Relaxed structures from a DFT study of the aqueous cleavage of the Si-O bond of Si(OSiH3)(OH)2-OSiH3 (a cluster model of SiO2) by water (helped by F⁻); 3 further explicit waters

They can include metastable forms and fragments. Learned potentials proposed many of the starting structures.

The reactants' complex (1 F, 16 H, 8 O and 3 Si atoms, charge -1, singlet), relaxed in B3LYP-D4 in a continuum of water:
28
pbc="F F F"
O -0.04 -0.897 -2.055
Si -0.837 0.161 -1.12
O -1.653 -0.489 0.12
O -1.917 0.906 -2.084
Si -3.395 1.629 -2.16
O 0.231 1.285 -0.559
Si 0.217 2.751 0.211
O 0.595 -3.605 1.07
F -0.448 -1.467 2.091
O 1.706 -0.145 2.639
O 2.823 0.039 0.15
O 1.916 -2.326 -0.969
H 0.848 -0.626 2.459
H -1.162 -0.878 0.919
H -3.59 2.512 -0.984
H -4.461 0.6 -2.186
H -3.445 2.431 -3.403
H 1.619 3.209 0.319
H -0.375 2.611 1.563
H -0.579 3.722 -0.578
H 0.188 -2.809 1.517
H 1.178 -4.002 1.734
H 1.445 0.732 2.959
H 0.685 -1.467 -1.659
H 2.477 -0.018 1.078
H 2.124 0.535 -0.311
H 2.359 -1.562 -0.53
H 1.493 -2.832 -0.231

The products' complex (1 F, 16 H, 8 O and 3 Si atoms, charge -1, singlet), relaxed in B3LYP-D4 in a continuum of water:
28
pbc="F F F"
O -0.055 -0.289 1.017
Si 0.367 1.245 0.589
O 0.907 1.3 -0.944
O -0.915 2.238 0.754
Si -2.373 2.531 1.454
O -1.615 -1.266 -0.964
Si -3.159 -0.736 -1.223
O 1.511 1.776 1.616
F 0.229 -0.607 -2.511
O 3.758 0.279 1.478
O 2.246 -2.16 -1.932
O 2.273 -1.904 0.814
H -0.899 -1.048 -1.659
H 0.647 0.575 -1.589
H -3.067 1.253 1.741
H -3.185 3.342 0.519
H -2.178 3.281 2.719
H -3.705 -1.283 -2.491
H -3.213 0.748 -1.286
H -3.975 -1.208 -0.08
H 4.184 0.125 2.335
H 2.377 1.286 1.612
H 2.297 -2.037 -0.166
H 3.32 -0.582 1.246
H 1.463 -1.602 -2.194
H 2.027 -3.058 -2.222
H 1.415 -1.453 0.968
H -0.683 -0.744 0.4

An intermediate (1 F, 16 H, 8 O and 3 Si atoms, charge -1, singlet), relaxed in B3LYP-D4 in a continuum of water:
28
pbc="F F F"
O 0.8 -0.185 0.695
Si -0.007 -0.148 -0.749
O -1.532 0.545 -0.84
O 0.817 1.243 -1.325
Si 2.094 2.147 -0.86
O 0.446 -1.129 -2.009
Si 1.306 -0.837 -3.383
O -2.783 0.704 1.702
F -2.186 -1.846 2.019
O 0.308 -1.911 2.762
O -0.3 1.753 2.521
O -0.968 -1.775 -0.134
H 0.636 -0.89 1.37
H -1.49 1.451 -1.183
H 3.303 1.321 -0.609
H 1.801 2.928 0.37
H 2.401 3.102 -1.956
H 0.634 0.168 -4.243
H 2.684 -0.378 -3.081
H 1.382 -2.123 -4.118
H -2.47 0.744 0.774
H -2.638 -0.249 1.93
H 0.455 -1.383 3.561
H -0.679 -1.914 2.627
H 0.229 1.194 1.918
H -1.219 1.451 2.339
H -1.5 -2.192 -0.829
H -1.523 -1.792 0.735

An intermediate (1 F, 16 H, 8 O and 3 Si atoms, charge -1, singlet), relaxed in B3LYP-D4 in a continuum of water:
28
pbc="F F F"
O 0.263 0.904 -1.197
Si 0.4 0.271 0.346
O 0.06 -1.352 0.668
O 1.041 1.185 1.588
Si 2.434 1.953 1.981
O -1.242 0.754 0.776
Si -1.751 1.805 1.924
O -1.79 -1.674 -2.89
F 2.473 -1.25 -2.27
O 0.34 -2.872 -1.656
O -3.201 -0.46 -0.788
O 2.079 -0.252 -0.173
H -0.596 1.322 -1.348
H -0.831 -1.476 1.027
H 2.913 2.803 0.861
H 2.152 2.815 3.154
H 3.501 0.987 2.342
H -1.419 1.355 3.301
H -1.206 3.174 1.73
H -3.232 1.884 1.816
H -2.311 -2.361 -3.334
H -1.021 -2.153 -2.488
H 1.129 -2.414 -2.018
H 0.224 -2.446 -0.776
H -2.513 -0.027 -0.236
H -2.704 -0.889 -1.519
H 2.521 -0.822 0.473
H 2.288 -0.764 -1.296

An intermediate (1 F, 16 H, 8 O and 3 Si atoms, charge -1, singlet), relaxed in B3LYP-D4 in a continuum of water:
28
pbc="F F F"
O 0.703 -0.483 0.781
Si -0.47 0.686 0.676
O -0.431 1.748 -0.624
O 0.312 1.763 1.757
Si 1.52 1.65 2.849
O -1.473 -0.489 -0.556
Si -3.087 -0.917 -0.39
O -1.876 0.544 1.563
F -0.368 -1.468 -2.47
O 1.044 0.752 -2.822
O 0.648 -2.9 -0.526
O 2.965 0.168 -0.829
H -0.983 -0.885 -1.412
H 0.008 2.578 -0.384
H 1.576 2.925 3.608
H 2.841 1.436 2.203
H 1.292 0.542 3.816
H -3.391 -1.703 -1.612
H -3.959 0.276 -0.359
H -3.308 -1.773 0.793
H 0.585 -0.123 -2.828
H -1.892 1.081 2.368
H 2.294 -0.05 -0.15
H 0.534 1.24 -2.141
H 0.341 -2.48 -1.369
H 1.576 -3.135 -0.678
H 2.41 0.378 -1.613
H 0.591 -1.362 0.348
